Relaxed surfaces of Sr9Ge2S8 (P2)

Miller indices refer to the conventional cell with roughly a = 13.6 Å, b = 6.0 Å, c = 13.5 Å, beta = 89.5°. A slab's termination, or an adsorbate's site, needn't be the most stable one. Unless it was free, the lattice is the bulk crystal's, which may come from another functional.

A (001) slab (4 Ge, 16 S and 18 Sr atoms), relaxed in r2SCAN with the first 17 atoms held:
38
Lattice="6.0484 0 0 0 13.4872 0 0 0 29.5829" pbc="T T F"
Sr 0.063 3.446 12.381
S 3.092 3.593 12.423
S 5.995 10.171 12.419
Sr 2.965 10.259 12.514
S 0.012 6.154 13.74
Sr 3.032 6.172 13.764
Sr 0.078 12.842 13.802
S 3.108 12.778 13.894
Sr 3.083 2.042 14.966
S 0.059 2.073 15.024
S 3.022 8.842 15.12
Sr 6.047 8.837 15.157
S 3.022 4.765 16.444
Sr 6.047 4.77 16.407
S 0.059 11.534 16.541
Sr 3.083 11.565 16.598
S 3.108 0.828 17.671
Ge 1.359 13.265 7.962
Sr 5.74 2.294 8.287
Ge 2.831 1.51 9.069
S 5.964 4.861 9.62
Sr 5.703 11.562 9.789
Sr 2.943 4.82 9.907
Ge 2.813 12.626 9.937
Ge 0.994 0.701 10.541
S 2.985 7.567 11.02
Sr 6.008 7.418 11.16
Sr 0.067 0.845 17.673
S 0.012 7.426 17.779
Sr 3.037 7.43 17.796
Sr 3.059 3.416 19.04
S 0.035 3.404 19.099
Sr 0.035 9.993 19.198
S 3.06 10.06 19.209
Sr 0.029 6.05 20.435
S 3.053 6.015 20.477
Sr 3.058 8.621 21.688
S 0.035 8.656 21.788

A (10-1) slab (8 Ge, 32 S and 36 Sr atoms), relaxed in r2SCAN with the first 46 atoms held:
76
Lattice="6.0484 0 0 0 19.0919 0 0 0 35.7613" pbc="T T F"
S 0.059 2.748 12.827
S 5.982 12.361 12.777
Sr 3.083 2.728 12.889
Sr 2.951 12.283 12.862
S 3.092 18.922 13.58
Sr 0.063 9.503 13.73
Sr 0.063 18.996 13.714
S 3.092 9.577 13.863
S 0.059 6.66 14.616
Sr 3.083 6.679 14.554
Sr 2.951 16.216 14.581
S 5.982 16.138 14.666
Sr 0.078 3.795 15.617
S 3.108 3.905 15.597
Sr 6.003 13.277 15.665
S 2.979 13.398 15.691
S 0.012 10.445 16.609
Sr 3.032 10.441 16.639
Ge 1.171 0.522 17.274
S 3.022 7.548 17.528
Sr 6.047 7.578 17.505
Sr 5.777 16.932 17.481
Ge 2.839 17.859 17.943
Sr 2.965 4.7 18.358
S 5.995 4.694 18.487
S 5.995 14.213 18.53
Sr 2.965 14.207 18.659
Ge 2.839 1.048 19.075
Sr 5.777 1.975 19.537
Sr 6.047 11.329 19.512
S 3.022 11.359 19.49
Ge 1.171 18.385 19.743
S 0.012 8.462 20.408
Sr 3.032 8.466 20.378
S 2.979 5.509 21.326
Sr 6.003 5.63 21.352
S 3.108 15.002 21.42
Sr 0.078 15.112 21.4
Sr 2.951 2.691 22.436
S 5.982 2.769 22.351
S 0.059 12.247 22.401
Sr 3.083 12.228 22.463
S 3.092 9.33 23.154
Sr 0.063 9.404 23.288
Sr 0.063 19.003 23.303
S 3.092 19.077 23.437
Sr 5.783 7.329 7.911
Ge 1.367 9.892 7.955
S 5.993 4.627 8.894
Ge 2.899 8.089 8.868
Sr 2.972 4.623 9.217
S 3.015 1.792 9.9
Sr 6.042 1.804 10.013
Ge 2.745 10.322 10.037
Sr 5.656 11.302 9.978
Ge 0.989 8.611 10.371
S 0.013 18.032 10.849
Sr 3.035 18.058 10.853
Sr 0.07 5.63 11.805
S 2.992 15.142 11.78
S 3.113 5.459 11.884
Sr 6.012 15.284 11.887
Sr 3.031 6.53 24.119
Sr 3.081 16.216 24.132
S 0.009 6.579 24.218
S 0.056 16.199 24.163
Sr 6.037 3.737 25.164
S 3.015 3.77 25.203
S 3.075 13.367 25.231
Sr 0.051 13.475 25.233
S 0.043 0.937 26.142
Sr 3.065 0.913 26.149
Sr 0.047 17.181 27.019
S 3.071 17.195 27.075
Sr 3.072 14.455 27.881
S 0.048 14.407 27.978
